Relaxed crystal structures

Sn3Ge (Pmma), relaxed in r2SCAN:
{"group": "Pmma", "cell": {"a": 4.486, "b": 4.486, "c": 12.748}, "sites": [["Sn", "2e", 0.25, 0, 0.0667], ["Ge", "2f", 0.25, 0.5, 0.1836], ["Sn", "2f", 0.25, 0.5, 0.6995], ["Sn", "2e", 0.25, 0, 0.5662]]}

Sn2Ge (C2/m), relaxed in r2SCAN:
{"group": "I2/m", "cell": {"a": 13.286, "b": 4.432, "c": 6.293, "beta": 90.2}, "sites": [["Ge", "4i", 0.0756, 0, 0.1145], ["Sn", "4i", 0.4186, 0, 0.1462], ["Sn", "4i", 0.7563, 0, 0.1136]]}

PbSn2 (C2/m), relaxed in r2SCAN:
{"group": "I2/m", "cell": {"a": 14.21, "b": 4.73, "c": 6.705, "beta": 89.97}, "sites": [["Pb", "4i", 0.0863, 0, 0.1279], ["Sn", "4i", 0.4163, 0, 0.1166], ["Sn", "4i", 0.7472, 0, 0.1296]]}

NaLiSn2 (R-3m), relaxed in r2SCAN:
{"group": "R-3m", "cell": {"a": 4.717, "c": 16.3}, "sites": [["Na", "3a", 0, 0, 0], ["Li", "3b", 0, 0, 0.5], ["Sn", "6c", 0, 0, 0.215]]}

Sn4Ge (Imma), relaxed in r2SCAN:
{"group": "Imma", "cell": {"a": 4.522, "b": 4.518, "c": 32.026}, "sites": [["Sn", "4e", 0, 0.25, 0.0264], ["Ge", "4e", 0, 0.25, 0.4275], ["Sn", "4e", 0, 0.25, 0.6187], ["Sn", "4e", 0, 0.25, 0.8287], ["Sn", "4e", 0, 0.25, 0.2237]]}
